Relaxed structures from a DFT study of pyridine adsorbed on bare α-Al2O3(0001)

They can include metastable forms and reference structures, such as a clean host or a free molecule. Learned potentials proposed many of the starting structures, and made any amorphous part.

A slab (Al56C5H5NO84), relaxed in r2SCAN+rVV10 with the first 35 atoms held:
151
Lattice="12.5758 0 0 -6.2879 10.891 0 0 0 28" pbc="T T F"
Al 0.001 0 5
Al 8.085 1.556 5
Al 3.594 3.112 5
Al -0.897 4.668 5
Al 7.187 6.224 5
Al 2.696 7.78 5
Al -1.796 9.335 5
O 11.002 0.59 5.137
O 1.299 1.069 5.137
O 3.871 1.453 5.137
O 6.511 2.146 5.137
O 9.383 2.625 5.137
O -0.621 3.009 5.137
O 2.019 3.702 5.137
O 4.892 4.181 5.137
O 7.464 4.565 5.137
O -2.472 5.258 5.137
O 0.401 5.737 5.137
O 2.972 6.121 5.137
O 5.612 6.814 5.137
O -4.091 7.293 5.137
O -1.519 7.677 5.137
O 1.121 8.369 5.137
O 3.994 8.848 5.137
O 6.565 9.233 5.137
O -3.37 9.925 5.137
O -0.498 10.404 5.137
O 2.074 10.789 5.137
Al 5.391 1.038 6.002
Al 0.899 2.594 6.002
Al 8.984 4.149 6.002
Al 4.492 5.705 6.002
Al 0.001 7.261 6.002
Al -4.49 8.817 6.002
Al 3.594 10.373 6.002
Al 2.695 0.521 6.284
Al 10.782 2.075 6.284
Al 6.289 3.631 6.283
Al 1.796 5.185 6.284
Al -2.694 6.742 6.283
Al 5.391 8.299 6.284
Al 0.899 9.854 6.283
O 4.277 0.061 7.282
O 6.793 0.561 7.283
O 9.593 0.933 7.283
O -0.217 1.617 7.279
O 2.302 2.115 7.277
O 5.103 2.493 7.283
O 7.868 3.174 7.283
O 10.38 3.674 7.276
O 0.611 4.048 7.278
O 3.384 4.735 7.277
O 5.895 5.23 7.282
O 8.695 5.603 7.282
O -1.113 6.285 7.281
O 1.405 6.786 7.284
O 4.205 7.16 7.285
O 6.971 7.839 7.284
O -3.087 8.339 7.284
O -0.286 8.713 7.284
O 2.48 9.397 7.285
O 4.997 9.896 7.284
O -4.777 10.262 7.277
Al 0.007 0.004 8.176
Al 8.086 1.558 8.18
Al 3.587 3.115 8.175
Al -0.899 4.661 8.174
Al 7.189 6.222 8.179
Al 2.697 7.781 8.181
Al -1.795 9.336 8.179
Al 5.388 1.041 8.579
Al 0.899 2.593 8.609
Al 8.985 4.149 8.58
Al 4.493 5.705 8.575
Al 0 7.258 8.575
Al -4.491 8.817 8.578
Al 3.597 10.376 8.578
O 2.211 3.601 9.449
O 8.379 0.102 9.485
O 11.171 0.474 9.484
O 1.112 0.955 9.454
O 3.885 1.661 9.476
O 6.682 2.031 9.482
O 9.199 2.536 9.485
O -0.626 3.225 9.454
O 4.709 4.101 9.49
O 7.479 4.772 9.481
O -2.304 5.143 9.481
O 0.217 5.651 9.478
O 2.991 6.325 9.49
O 5.78 6.697 9.486
O 8.3 7.203 9.484
O -1.501 7.881 9.483
O 1.29 8.249 9.488
O 3.808 8.762 9.486
O 6.584 9.433 9.488
O -3.203 9.809 9.488
O -0.684 10.315 9.481
Al 2.679 0.54 10.48
Al 10.805 2.08 10.485
Al 6.285 3.629 10.48
Al 1.789 5.162 10.472
Al -2.689 6.735 10.479
Al 5.395 8.305 10.483
Al 0.898 9.857 10.48
Al 0.01 0.024 10.759
Al 8.092 1.56 10.761
Al 3.568 3.106 10.757
Al -0.882 4.649 10.755
Al 7.19 6.222 10.763
Al 2.694 7.774 10.767
Al -1.8 9.343 10.762
O 6.966 0.452 11.622
O 9.611 1.147 11.627
O -0.377 1.542 11.611
O 2.439 2.011 11.588
O 5.102 2.701 11.621
O 7.684 3.08 11.626
O -2.009 3.558 11.634
O 0.635 4.227 11.588
O 3.187 4.631 11.639
O 6.073 5.112 11.625
O 8.71 5.808 11.625
O -1.294 6.179 11.62
O 1.576 6.661 11.634
O 4.217 7.367 11.626
O 6.787 7.745 11.626
O -2.911 8.223 11.622
O -0.278 8.925 11.622
O 2.294 9.303 11.624
O 5.179 9.792 11.627
O -4.77 10.482 11.64
O -2.203 10.865 11.625
Al 5.387 1.042 11.722
Al 8.988 4.147 11.721
Al 4.494 5.702 11.67
Al -0.002 7.261 11.682
Al -4.488 8.818 11.693
Al 3.597 10.375 11.696
Al 0.897 2.598 12.068
H 1.623 4.661 13.847
N 0.959 2.724 14.015
H 0.309 0.791 14.282
C 1.39 3.873 14.557
C 0.647 1.683 14.798
C 1.522 4.016 15.927
C 0.753 1.758 16.175
H 1.872 4.954 16.336
C 1.197 2.944 16.747
H 0.492 0.902 16.782
H 1.29 3.03 17.822

A slab (Al56C5H5NO84), relaxed in r2SCAN+rVV10 with the first 35 atoms held:
151
Lattice="12.5758 0 0 -6.2879 10.891 0 0 0 28" pbc="T T F"
Al 0.001 0 5
Al 8.085 1.556 5
Al 3.594 3.112 5
Al -0.897 4.668 5
Al 7.187 6.224 5
Al 2.696 7.78 5
Al -1.796 9.335 5
O 11.002 0.59 5.137
O 1.299 1.069 5.137
O 3.871 1.453 5.137
O 6.511 2.146 5.137
O 9.383 2.625 5.137
O -0.621 3.009 5.137
O 2.019 3.702 5.137
O 4.892 4.181 5.137
O 7.464 4.565 5.137
O -2.472 5.258 5.137
O 0.401 5.737 5.137
O 2.972 6.121 5.137
O 5.612 6.814 5.137
O -4.091 7.293 5.137
O -1.519 7.677 5.137
O 1.121 8.369 5.137
O 3.994 8.848 5.137
O 6.565 9.233 5.137
O -3.37 9.925 5.137
O -0.498 10.404 5.137
O 2.074 10.789 5.137
Al 5.391 1.038 6.002
Al 0.899 2.594 6.002
Al 8.984 4.149 6.002
Al 4.492 5.705 6.002
Al 0.001 7.261 6.002
Al -4.49 8.817 6.002
Al 3.594 10.373 6.002
Al 2.696 0.519 6.284
Al 10.779 2.076 6.284
Al 6.291 3.631 6.284
Al 1.797 5.187 6.284
Al -2.695 6.74 6.284
Al 5.391 8.297 6.284
Al 0.9 9.854 6.284
O 4.277 0.062 7.285
O 6.794 0.56 7.284
O 9.595 0.927 7.277
O -0.214 1.616 7.282
O 2.301 2.117 7.283
O 5.101 2.489 7.283
O 7.867 3.173 7.278
O 10.386 3.671 7.277
O 0.611 4.048 7.282
O 3.377 4.73 7.283
O 5.888 5.23 7.276
O 8.696 5.604 7.278
O -1.107 6.29 7.277
O 1.404 6.786 7.283
O 4.203 7.159 7.282
O 6.972 7.841 7.282
O -3.086 8.342 7.284
O -0.287 8.716 7.285
O 2.48 9.395 7.283
O 4.997 9.895 7.284
O -4.778 10.269 7.283
Al 0.001 0 8.179
Al 8.092 1.559 8.175
Al 3.594 3.114 8.179
Al -0.904 4.671 8.175
Al 7.186 6.217 8.175
Al 2.697 7.778 8.18
Al -1.795 9.336 8.181
Al 5.394 1.04 8.578
Al 0.897 2.596 8.579
Al 8.984 4.149 8.609
Al 4.494 5.704 8.581
Al 0.001 7.261 8.575
Al -4.491 8.813 8.576
Al 3.594 10.373 8.577
O -2.28 5.157 9.45
O 8.381 0.097 9.488
O 11.169 0.473 9.488
O 1.112 0.98 9.481
O 3.887 1.658 9.485
O 6.68 2.029 9.483
O 9.196 2.51 9.453
O -0.606 3.216 9.475
O 2.19 3.587 9.481
O 4.708 4.091 9.484
O 7.459 4.781 9.455
O 0.218 5.656 9.49
O 2.987 6.327 9.48
O 5.78 6.698 9.481
O 8.302 7.205 9.479
O -1.5 7.88 9.491
O 1.289 8.253 9.486
O 3.809 8.759 9.484
O 6.583 9.437 9.483
O -3.201 9.805 9.487
O -0.683 10.317 9.486
Al 2.694 0.521 10.48
Al 10.764 2.095 10.479
Al 6.313 3.636 10.484
Al 1.793 5.185 10.48
Al -2.702 6.718 10.475
Al 5.396 8.29 10.479
Al 0.903 9.86 10.483
Al -0.003 0.007 10.761
Al 8.094 1.579 10.757
Al 3.6 3.115 10.761
Al -0.923 4.662 10.757
Al 7.203 6.204 10.757
Al 2.699 7.777 10.763
Al -1.798 9.33 10.766
O 6.976 0.457 11.627
O 9.602 1.147 11.64
O -0.407 1.529 11.625
O 2.474 2.007 11.622
O 5.12 2.702 11.626
O 7.706 3.097 11.609
O -2.052 3.566 11.585
O 0.61 4.256 11.621
O 3.192 4.636 11.626
O 6.075 5.114 11.634
O 8.719 5.782 11.595
O -1.304 6.186 11.64
O 1.582 6.668 11.625
O 4.218 7.364 11.625
O 6.791 7.735 11.62
O -2.915 8.217 11.633
O -0.274 8.923 11.626
O 2.295 9.301 11.625
O 5.174 9.779 11.622
O -4.769 10.479 11.622
O -2.197 10.858 11.624
Al 5.393 1.039 11.696
Al 0.896 2.597 11.721
Al 4.497 5.703 11.721
Al 0.002 7.257 11.67
Al -4.493 8.816 11.689
Al 3.596 10.373 11.688
Al 8.981 4.151 12.066
H -2.841 6.162 13.911
N 9.069 4.221 14.014
H 8.429 2.277 14.212
C -3.05 5.342 14.592
C 8.787 3.143 14.758
C -2.861 5.418 15.96
C 8.952 3.151 16.131
H -2.489 6.334 16.399
H 8.716 2.266 16.706
C 9.423 4.307 16.74
H 9.562 4.34 17.813

A slab (Al56C5H5NO84), relaxed in r2SCAN+rVV10 with the first 35 atoms held:
151
Lattice="12.5758 0 0 -6.2879 10.891 0 0 0 28" pbc="T T F"
Al 0.001 0 5
Al 8.085 1.556 5
Al 3.594 3.112 5
Al -0.897 4.668 5
Al 7.187 6.224 5
Al 2.696 7.78 5
Al -1.796 9.335 5
O 11.002 0.59 5.137
O 1.299 1.069 5.137
O 3.871 1.453 5.137
O 6.511 2.146 5.137
O 9.383 2.625 5.137
O -0.621 3.009 5.137
O 2.019 3.702 5.137
O 4.892 4.181 5.137
O 7.464 4.565 5.137
O -2.472 5.258 5.137
O 0.401 5.737 5.137
O 2.972 6.121 5.137
O 5.612 6.814 5.137
O -4.091 7.293 5.137
O -1.519 7.677 5.137
O 1.121 8.369 5.137
O 3.994 8.848 5.137
O 6.565 9.233 5.137
O -3.37 9.925 5.137
O -0.498 10.404 5.137
O 2.074 10.789 5.137
Al 5.391 1.038 6.002
Al 0.899 2.594 6.002
Al 8.984 4.149 6.002
Al 4.492 5.705 6.002
Al 0.001 7.261 6.002
Al -4.49 8.817 6.002
Al 3.594 10.373 6.002
Al 2.695 0.521 6.284
Al 10.782 2.075 6.284
Al 6.289 3.631 6.284
Al 1.796 5.185 6.284
Al -2.694 6.742 6.283
Al 5.391 8.299 6.284
Al 0.899 9.854 6.283
O 4.277 0.061 7.282
O 6.793 0.561 7.283
O 9.592 0.933 7.283
O -0.217 1.617 7.278
O 2.302 2.115 7.277
O 5.102 2.493 7.283
O 7.868 3.174 7.283
O 10.38 3.674 7.276
O 0.611 4.048 7.278
O 3.384 4.734 7.277
O 5.895 5.23 7.282
O 8.695 5.603 7.282
O -1.113 6.285 7.282
O 1.405 6.786 7.284
O 4.205 7.16 7.285
O 6.971 7.839 7.284
O -3.087 8.339 7.284
O -0.287 8.713 7.283
O 2.48 9.397 7.284
O 4.997 9.896 7.284
O -4.777 10.262 7.277
Al 0.007 0.003 8.175
Al 8.085 1.558 8.18
Al 3.587 3.115 8.175
Al -0.898 4.661 8.175
Al 7.189 6.222 8.179
Al 2.696 7.781 8.181
Al -1.796 9.336 8.179
Al 5.388 1.04 8.58
Al 0.899 2.593 8.609
Al 8.985 4.149 8.58
Al 4.493 5.705 8.575
Al 0 7.257 8.575
Al -4.491 8.817 8.578
Al 3.597 10.375 8.577
O 2.211 3.6 9.45
O 8.379 0.102 9.485
O 11.17 0.473 9.483
O 1.112 0.955 9.453
O 3.885 1.66 9.476
O 6.682 2.031 9.482
O 9.199 2.536 9.485
O -0.626 3.225 9.454
O 4.709 4.101 9.491
O 7.479 4.771 9.481
O -2.304 5.143 9.482
O 0.217 5.65 9.478
O 2.991 6.324 9.491
O 5.78 6.697 9.487
O 8.3 7.202 9.483
O -1.502 7.881 9.483
O 1.29 8.249 9.487
O 3.808 8.762 9.486
O 6.583 9.433 9.486
O -3.203 9.809 9.487
O -0.684 10.315 9.481
Al 2.679 0.539 10.48
Al 10.804 2.08 10.483
Al 6.285 3.629 10.48
Al 1.789 5.162 10.474
Al -2.689 6.735 10.478
Al 5.395 8.305 10.483
Al 0.897 9.856 10.48
Al 0.01 0.023 10.757
Al 8.091 1.56 10.762
Al 3.568 3.106 10.758
Al -0.881 4.648 10.756
Al 7.191 6.222 10.763
Al 2.693 7.774 10.767
Al -1.801 9.342 10.761
O 6.965 0.451 11.622
O 9.611 1.146 11.626
O -0.379 1.54 11.608
O 2.439 2.011 11.589
O 5.102 2.7 11.621
O 7.684 3.08 11.626
O -2.009 3.558 11.634
O 0.635 4.226 11.59
O 3.187 4.631 11.64
O 6.074 5.113 11.625
O 8.71 5.808 11.625
O -1.294 6.179 11.62
O 1.576 6.661 11.633
O 4.217 7.367 11.626
O 6.787 7.746 11.626
O -2.911 8.223 11.623
O -0.278 8.924 11.622
O 2.293 9.302 11.624
O 5.179 9.792 11.627
O -4.77 10.481 11.639
O -2.203 10.864 11.625
Al 5.387 1.041 11.723
Al 8.988 4.147 11.72
Al 4.494 5.702 11.666
Al -0.002 7.26 11.69
Al -4.488 8.818 11.697
Al 3.596 10.374 11.688
Al 0.895 2.595 12.066
H 1.734 4.578 13.892
N 0.929 2.691 14.014
H 0.128 0.811 14.233
C 1.428 3.798 14.584
C 0.519 1.666 14.773
C 1.533 3.914 15.958
C 0.592 1.716 16.153
H 1.939 4.818 16.39
H 0.251 0.875 16.741
C 1.107 2.858 16.753
H 1.176 2.924 17.832

A slab (Al56C5H5NO84), relaxed in r2SCAN+rVV10 with the first 35 atoms held:
151
Lattice="12.5758 0 0 -6.2879 10.891 0 0 0 28" pbc="T T F"
Al 0.001 0 5
Al 8.085 1.556 5
Al 3.594 3.112 5
Al -0.897 4.668 5
Al 7.187 6.224 5
Al 2.696 7.78 5
Al -1.796 9.335 5
O 11.002 0.59 5.137
O 1.299 1.069 5.137
O 3.871 1.453 5.137
O 6.511 2.146 5.137
O 9.383 2.625 5.137
O -0.621 3.009 5.137
O 2.019 3.702 5.137
O 4.892 4.181 5.137
O 7.464 4.565 5.137
O -2.472 5.258 5.137
O 0.401 5.737 5.137
O 2.972 6.121 5.137
O 5.612 6.814 5.137
O -4.091 7.293 5.137
O -1.519 7.677 5.137
O 1.121 8.369 5.137
O 3.994 8.848 5.137
O 6.565 9.233 5.137
O -3.37 9.925 5.137
O -0.498 10.404 5.137
O 2.074 10.789 5.137
Al 5.391 1.038 6.002
Al 0.899 2.594 6.002
Al 8.984 4.149 6.002
Al 4.492 5.705 6.002
Al 0.001 7.261 6.002
Al -4.49 8.817 6.002
Al 3.594 10.373 6.002
Al 2.696 0.519 6.284
Al 10.779 2.077 6.284
Al 6.291 3.631 6.284
Al 1.797 5.187 6.284
Al -2.695 6.74 6.284
Al 5.391 8.297 6.284
Al 0.899 9.854 6.283
O 4.277 0.062 7.284
O 6.795 0.56 7.283
O 9.595 0.927 7.277
O -0.214 1.615 7.283
O 2.301 2.117 7.283
O 5.101 2.49 7.282
O 7.868 3.174 7.278
O 10.387 3.671 7.278
O 0.611 4.046 7.282
O 3.377 4.729 7.284
O 5.887 5.231 7.277
O 8.696 5.604 7.278
O -1.108 6.29 7.276
O 1.404 6.785 7.282
O 4.202 7.159 7.284
O 6.971 7.841 7.283
O -3.088 8.342 7.283
O -0.286 8.715 7.283
O 2.481 9.396 7.282
O 4.997 9.895 7.285
O -4.779 10.27 7.285
Al 0.001 0 8.181
Al 8.091 1.56 8.176
Al 3.595 3.112 8.18
Al -0.903 4.673 8.174
Al 7.187 6.217 8.175
Al 2.694 7.78 8.179
Al -1.794 9.335 8.18
Al 5.395 1.039 8.58
Al 0.897 2.596 8.575
Al 8.983 4.15 8.609
Al 4.492 5.705 8.578
Al 0 7.26 8.58
Al -4.49 8.814 8.577
Al 3.594 10.373 8.576
O 8.384 0.097 9.49
O 11.169 0.473 9.49
O 1.111 0.984 9.487
O 3.887 1.66 9.481
O 6.683 2.03 9.477
O 9.2 2.51 9.451
O -0.603 3.212 9.478
O 2.187 3.584 9.484
O 4.708 4.095 9.488
O 7.458 4.785 9.453
O -2.283 5.154 9.454
O 0.217 5.65 9.482
O 2.987 6.326 9.484
O 5.776 6.698 9.487
O 8.299 7.206 9.482
O -1.504 7.882 9.485
O 1.292 8.254 9.481
O 3.809 8.761 9.486
O 6.584 9.437 9.486
O -3.202 9.809 9.485
O -0.682 10.314 9.482
Al 2.699 0.52 10.48
Al 10.763 2.094 10.474
Al 6.316 3.636 10.481
Al 1.789 5.186 10.479
Al -2.701 6.719 10.482
Al 5.393 8.292 10.482
Al 0.9 9.859 10.48
Al -0.003 0.005 10.767
Al 8.093 1.582 10.759
Al 3.603 3.114 10.762
Al -0.922 4.664 10.756
Al 7.202 6.205 10.756
Al 2.693 7.778 10.763
Al -1.795 9.329 10.762
O 6.975 0.457 11.622
O 9.605 1.149 11.64
O -0.408 1.529 11.633
O 2.479 2.004 11.622
O 5.122 2.701 11.626
O 7.709 3.107 11.592
O -2.046 3.562 11.59
O 0.609 4.257 11.62
O 3.188 4.635 11.623
O 6.074 5.116 11.639
O 8.71 5.783 11.604
O -1.303 6.186 11.634
O 1.575 6.67 11.626
O 4.214 7.366 11.626
O 6.79 7.735 11.627
O -2.913 8.22 11.626
O -0.274 8.922 11.626
O 2.291 9.3 11.625
O 5.171 9.78 11.626
O -4.767 10.479 11.624
O -2.192 10.858 11.622
Al 5.396 1.039 11.724
Al 0.9 2.597 11.683
Al 4.492 5.703 11.695
Al -0.003 7.258 11.719
Al -4.49 8.815 11.688
Al 3.59 10.374 11.677
Al 8.988 4.152 12.066
H 10.388 2.542 13.935
N 9.082 4.126 14.014
H 7.792 5.716 14.19
C 9.857 3.207 14.609
C 8.388 5.004 14.75
C 9.962 3.14 15.987
C 8.447 4.994 16.132
H 10.596 2.39 16.44
H 7.879 5.717 16.7
C 9.248 4.048 16.758
H 9.318 4.02 17.839
